Relaxed structures from a DFT study of gaseous Si(SiMe3)F3; name: trifluoro(trimethylsilyl)silane

They can include metastable forms and fragments. An ion may have rearranged or come apart. Learned potentials proposed many of the starting structures.

The neutral form of Si(SiMe3)F3 (3 C, 3 F, 9 H and 2 Si atoms, singlet), relaxed in ωB97X-D3(BJ):
17
pbc="F F F"
Si -1.065 1.798 0.456
C 0.641 -0.923 1.578
Si 0.092 -0.158 -0.039
C 1.562 0.307 -1.099
C -1.072 -1.295 -0.962
H 1.298 -0.241 2.14
H 1.199 -1.855 1.389
H -0.222 -1.168 2.216
H 1.242 0.788 -2.037
H 2.145 -0.592 -1.361
H 2.232 1.003 -0.57
H -1.424 -0.832 -1.898
H -1.955 -1.544 -0.352
H -0.561 -2.237 -1.22
F -2.342 1.544 1.378
F -1.603 2.541 -0.848
F -0.168 2.864 1.232

The cation of Si(SiMe3)F3 (3 C, 3 F, 9 H and 2 Si atoms, charge +1, doublet), relaxed in ωB97X-D3(BJ):
17
pbc="F F F"
Si -0.6 2.049 0.076
C 0.379 -0.712 1.791
Si 0.135 -0.45 -0.014
C 1.623 -0.226 -1.074
C -1.406 -1.093 -0.791
H 1.18 -0.079 2.203
H 0.689 -1.767 1.924
H -0.547 -0.567 2.368
H 1.376 0.175 -2.068
H 2.065 -1.231 -1.223
H 2.39 0.402 -0.596
H -1.587 -0.664 -1.788
H -2.29 -0.949 -0.153
H -1.265 -2.184 -0.922
F -1.946 2.038 0.861
F -0.75 2.473 -1.416
F 0.553 2.785 0.822

The anion of Si(SiMe3)F3 (3 C, 3 F, 9 H and 2 Si atoms, charge -1, doublet), relaxed in ωB97X-D3(BJ):
17
pbc="F F F"
Si 0.816 0.196 -2.187
C -0.744 1.465 1.106
Si -0.028 0.019 0.076
C 1.365 -0.686 1.155
C -1.407 -1.285 0.063
H -1.068 1.135 2.112
H 0.009 2.261 1.232
H -1.615 1.91 0.595
H 2.187 0.044 1.251
H 1.782 -1.599 0.701
H 1.003 -0.931 2.169
H -1.733 -1.535 1.088
H -2.284 -0.913 -0.495
H -1.065 -2.209 -0.43
F 1.822 1.482 -1.93
F 1.499 -0.228 -3.657
F -0.54 0.873 -2.847
